Relaxed structures: F-43m BeS(110) on Fd-3m ZnAl2S4(100)

6 cells of BeS(110) on 2 of ZnAl2S4(100), with [001] along [001]; the film is strained by +2.6% and −3.3% in the plane and −0.3% along its normal. The learned potential PET-MAD placed the film on the substrate, for up to three pairs of terminations. DFT then relaxed up to 6 Å on each side of the interface, with the rest of the substrate held and the rest of the film rigid, and the same atoms of each slab alone.

The interface (32 Al, 66 Be, 130 S and 16 Zn atoms), relaxed in r2SCAN+rVV10:
244
Lattice="7.0583 7.0583 0 -7.0583 7.0583 0 0 0 53.76" pbc="T T F"
S -0.55 1.681 7.21
S -0.55 8.74 7.21
S -2.924 5.443 7.65
S 4.134 5.443 7.65
Al -1.651 7.12 8.087
Al 5.408 7.12 8.087
Zn -0.068 2.797 9.065
Zn -0.068 9.855 9.065
Al -3.469 5.366 9.909
Al 3.59 5.366 9.909
S -5.082 7.123 9.904
S 1.976 7.123 9.904
S 1.865 3.522 10.153
S 1.865 10.581 10.153
S -1.948 3.474 10.298
S -1.846 7.156 10.338
S 5.212 7.156 10.338
S -1.948 10.532 10.298
Al -3.617 8.799 10.5
Al 3.441 8.799 10.5
Zn -6.781 7.113 11.441
Zn 0.277 7.113 11.441
S -3.559 5.2 12.515
S 3.499 5.2 12.515
Al -1.79 3.596 12.677
Al 1.733 3.616 12.672
Al -1.79 10.655 12.677
Al 1.733 10.674 12.672
S 0.013 1.943 12.778
S -0.004 5.215 12.761
S -3.574 9.024 12.755
S 0.013 9.001 12.778
S 3.484 9.024 12.755
S -0.005 12.274 12.761
Zn -3.529 7.058 13.933
Zn 3.529 7.058 13.933
S -1.635 3.529 15.089
S 1.635 3.529 15.089
S -1.635 10.587 15.089
S 1.635 10.587 15.089
Al 0 1.765 15.18
Al 0 5.294 15.18
Al 0 8.823 15.18
Al 0 12.352 15.18
S -5.423 7.058 15.272
S -1.635 7.058 15.272
S 1.635 7.058 15.272
S 5.423 7.058 15.272
Zn -3.529 3.529 16.428
Zn 3.529 3.529 16.428
S 0 1.635 17.584
S 0 5.423 17.584
S 0 8.693 17.584
S 0 12.482 17.584
Al -5.294 7.058 17.676
Al -1.765 7.058 17.676
Al 1.765 7.058 17.676
Al 5.294 7.058 17.676
S -3.529 5.423 17.768
S 3.529 5.423 17.768
S -3.529 8.693 17.768
S 3.529 8.693 17.768
Zn 0 3.529 18.924
Zn 0 10.587 18.924
S -5.164 7.058 20.079
S -1.894 7.058 20.079
S 1.894 7.058 20.079
S 5.164 7.058 20.079
Al -3.529 5.294 20.171
Al 3.529 5.294 20.171
Al -3.529 8.823 20.171
Al 3.529 8.823 20.171
S -1.894 3.529 20.263
S 1.894 3.529 20.263
S -1.894 10.587 20.263
S 1.894 10.587 20.263
Zn 0 0 21.419
Zn 0 7.058 21.419
S -0.012 1.972 22.557
Al 1.767 3.58 22.618
S -3.537 5.222 22.638
S 3.525 5.193 22.572
S -3.506 8.963 22.591
S 3.515 9.007 22.581
Al -1.788 3.615 22.68
S 0.009 8.98 22.698
Al -1.767 10.635 22.68
Al 1.773 10.633 22.701
S -0.018 5.211 22.804
S 0.034 12.224 22.809
Zn 3.549 7.101 23.89
Zn -3.372 7.119 24.046
Al -0.073 1.692 24.797
S 1.57 3.494 24.937
Al -0.045 8.74 24.975
S -1.624 3.508 25.144
S 5.47 7.099 25.071
S -1.63 10.593 25.128
S 1.581 10.534 25.21
Al -0.007 5.325 25.317
S -5.451 7.137 25.302
S 1.665 7.075 25.321
Al -0.07 12.444 25.314
S -1.563 7.091 25.49
Zn -3.632 10.233 26.172
Zn 3.52 9.978 26.355
S 0.656 5.076 27.571
Al 2.213 6.708 27.647
S 3.968 8.215 27.633
S 0.051 12.693 27.637
Al -5.573 7.375 27.695
S -3.698 8.755 27.77
S 0.328 1.939 29.231
Be -0.095 4.068 29.243
S -2.168 4.303 29.23
S 3.744 5.609 29.286
S -1.021 10.174 29.317
Be -1.192 12.227 29.279
S 1.405 7.908 29.497
S -4.477 6.686 29.639
Be 3.513 7.714 29.575
Be -4.666 8.816 29.591
Be -2.528 6.185 29.738
Be 0.86 9.844 29.761
Be -0.566 1.122 31.004
Be -2.94 3.517 31.024
Be 2.892 4.721 31.025
S 0.811 4.902 31.025
Be 0.521 6.942 31.125
S -1.521 7.301 31.108
Be -1.794 9.4 31.065
S 2.014 10.822 31.117
S -0.397 13.163 31.054
Be -5.432 5.796 31.207
S 4.438 8.535 31.16
S -3.834 9.73 31.18
S 0.251 2 32.778
Be -0.032 4.069 32.781
S -2.107 4.368 32.792
S 3.761 5.55 32.789
Be -2.402 6.424 32.833
S -4.472 6.717 32.847
Be 3.505 7.613 32.821
S 1.422 7.871 32.812
Be -4.749 8.797 32.83
Be 1.132 9.938 32.837
S -0.926 10.243 32.813
Be -1.234 12.316 32.794
Be -0.626 1.137 34.52
Be -2.979 3.49 34.52
Be 2.903 4.666 34.52
S 0.833 4.95 34.52
Be -5.331 5.843 34.52
Be 0.551 7.019 34.52
S -1.52 7.303 34.52
S 4.362 8.479 34.52
Be -1.802 9.372 34.52
S -3.873 9.656 34.52
S 2.009 10.832 34.52
S -0.344 13.185 34.52
S 0.245 2.009 36.235
Be -0.038 4.078 36.235
S -2.108 4.362 36.235
S 3.774 5.538 36.235
Be -2.39 6.431 36.235
S -4.461 6.715 36.235
Be 3.491 7.607 36.235
S 1.421 7.891 36.235
Be -4.743 8.784 36.235
Be 1.139 9.96 36.235
S -0.932 10.244 36.235
Be -1.214 12.313 36.235
Be -0.626 1.137 37.95
Be -2.979 3.49 37.95
Be 2.903 4.666 37.95
S 0.833 4.95 37.95
Be -5.331 5.843 37.95
Be 0.551 7.019 37.95
S -1.52 7.303 37.95
S 4.362 8.479 37.95
Be -1.802 9.372 37.95
S -3.873 9.656 37.95
S 2.009 10.832 37.95
S -0.344 13.185 37.95
S 0.245 2.009 39.664
Be -0.038 4.078 39.664
S -2.108 4.362 39.664
S 3.774 5.538 39.664
Be -2.39 6.431 39.664
S -4.461 6.715 39.664
Be 3.491 7.607 39.664
S 1.421 7.891 39.664
Be -4.743 8.784 39.664
Be 1.139 9.96 39.664
S -0.932 10.244 39.664
Be -1.214 12.313 39.664
Be -0.626 1.137 41.379
Be -2.979 3.49 41.379
Be 2.903 4.666 41.379
S 0.833 4.95 41.379
Be -5.331 5.843 41.379
Be 0.551 7.019 41.379
S -1.52 7.303 41.379
S 4.362 8.479 41.379
Be -1.802 9.372 41.379
S -3.873 9.656 41.379
S 2.009 10.832 41.379
S -0.344 13.185 41.379
S 0.241 2.003 43.093
Be -0.04 4.075 43.065
S -2.112 4.356 43.093
S 3.77 5.533 43.093
Be -2.393 6.428 43.065
S -4.464 6.709 43.093
Be 3.489 7.604 43.065
S 1.417 7.885 43.093
Be -4.745 8.78 43.065
Be 1.136 9.957 43.065
S -0.935 10.238 43.093
Be -1.216 12.309 43.065
Be -0.625 1.139 44.841
Be -2.977 3.491 44.841
Be 2.905 4.668 44.841
S 0.837 4.954 44.786
Be -5.33 5.844 44.841
Be 0.552 7.02 44.841
S -1.516 7.306 44.786
S 4.366 8.483 44.786
Be -1.801 9.373 44.841
S -3.868 9.659 44.786
S 2.014 10.836 44.786
S -0.339 13.188 44.786
Be -0.28 3.833 46.076
Be -2.633 6.186 46.076
Be 3.249 7.363 46.076
Be -4.986 8.539 46.076
Be 0.896 9.715 46.076
Be -1.457 12.068 46.076
S 0.204 1.965 46.582
S -2.149 4.318 46.582
S 3.733 5.494 46.582
S -4.501 6.67 46.582
S 1.381 7.847 46.582
S -0.972 10.2 46.582

The strained slab of F-43m BeS(110) alone (66 Be and 66 S atoms), relaxed in r2SCAN+rVV10:
132
Lattice="7.0583 7.0583 0 -7.0583 7.0583 0 0 0 30.72" pbc="T T F"
S 0.216 1.976 6.716
S -2.137 4.328 6.716
S 3.745 5.505 6.716
S -4.489 6.681 6.716
S 1.392 7.858 6.716
S -0.961 10.21 6.716
Be -0.26 3.852 7.198
Be -2.613 6.205 7.198
Be 3.268 7.381 7.198
Be -4.966 8.557 7.198
Be 0.916 9.734 7.198
Be -1.437 12.086 7.198
Be -0.618 1.142 8.448
Be -2.97 3.495 8.448
Be 2.912 4.671 8.448
Be -5.323 5.848 8.448
Be 0.559 7.024 8.448
Be -1.794 9.377 8.448
S 0.843 4.956 8.512
S -1.509 7.309 8.512
S 4.373 8.485 8.512
S -3.862 9.662 8.512
S 2.02 10.838 8.512
S -0.333 13.191 8.512
S 0.246 2.005 10.214
Be -0.034 4.078 10.238
S -2.107 4.358 10.214
S 3.775 5.534 10.214
Be -2.387 6.431 10.237
S -4.46 6.71 10.214
Be 3.495 7.607 10.238
S 1.422 7.887 10.214
Be -4.74 8.784 10.237
Be 1.142 9.96 10.237
S -0.931 10.24 10.214
Be -1.211 12.313 10.238
Be -0.618 1.141 11.931
Be -2.97 3.494 11.931
Be 2.912 4.67 11.931
S 0.841 4.954 11.931
Be -5.323 5.846 11.931
Be 0.559 7.023 11.931
S -1.512 7.306 11.931
S 4.37 8.483 11.931
Be -1.794 9.375 11.931
S -3.864 9.659 11.931
S 2.017 10.835 11.931
S -0.335 13.188 11.931
S 0.253 2.013 13.645
Be -0.029 4.082 13.645
S -2.1 4.365 13.645
S 3.782 5.542 13.645
Be -2.382 6.434 13.645
S -4.453 6.718 13.645
Be 3.5 7.611 13.645
S 1.429 7.894 13.645
Be -4.735 8.787 13.645
Be 1.147 9.963 13.645
S -0.924 10.247 13.645
Be -1.206 12.316 13.645
Be -0.618 1.141 15.36
Be -2.97 3.494 15.36
Be 2.912 4.67 15.36
S 0.841 4.954 15.36
Be -5.323 5.846 15.36
Be 0.559 7.023 15.36
S -1.512 7.306 15.36
S 4.37 8.483 15.36
Be -1.794 9.375 15.36
S -3.864 9.659 15.36
S 2.017 10.835 15.36
S -0.335 13.188 15.36
S 0.253 2.013 17.074
Be -0.029 4.082 17.075
S -2.1 4.365 17.074
S 3.782 5.542 17.074
Be -2.382 6.434 17.075
S -4.453 6.718 17.074
Be 3.5 7.611 17.075
S 1.429 7.894 17.074
Be -4.735 8.787 17.075
Be 1.147 9.963 17.075
S -0.924 10.247 17.074
Be -1.206 12.316 17.075
Be -0.618 1.141 18.789
Be -2.97 3.494 18.789
Be 2.912 4.67 18.789
S 0.841 4.954 18.789
Be -5.323 5.846 18.789
Be 0.559 7.023 18.789
S -1.512 7.306 18.789
S 4.37 8.483 18.789
Be -1.794 9.375 18.789
S -3.864 9.659 18.789
S 2.017 10.835 18.789
S -0.335 13.188 18.789
S 0.249 2.007 20.503
Be -0.032 4.078 20.475
S -2.103 4.36 20.503
S 3.779 5.536 20.503
Be -2.384 6.431 20.475
S -4.456 6.712 20.503
Be 3.497 7.607 20.475
S 1.426 7.889 20.503
Be -4.737 8.784 20.475
Be 1.145 9.96 20.475
S -0.927 10.242 20.503
Be -1.208 12.313 20.475
S 0.845 4.957 22.196
S -1.507 7.31 22.196
S 4.375 8.486 22.196
S -3.86 9.663 22.196
S 2.022 10.839 22.196
S -0.331 13.192 22.196
Be -0.616 1.142 22.252
Be -2.969 3.495 22.252
Be 2.913 4.671 22.252
Be -5.322 5.847 22.252
Be 0.56 7.024 22.252
Be -1.793 9.377 22.252
Be -0.272 3.837 23.487
Be -2.625 6.19 23.487
Be 3.257 7.366 23.487
Be -4.978 8.542 23.487
Be 0.904 9.719 23.487
Be -1.449 12.072 23.487
S 0.212 1.968 23.992
S -2.14 4.321 23.992
S 3.741 5.497 23.992
S -4.493 6.674 23.992
S 1.389 7.85 23.992
S -0.964 10.203 23.992
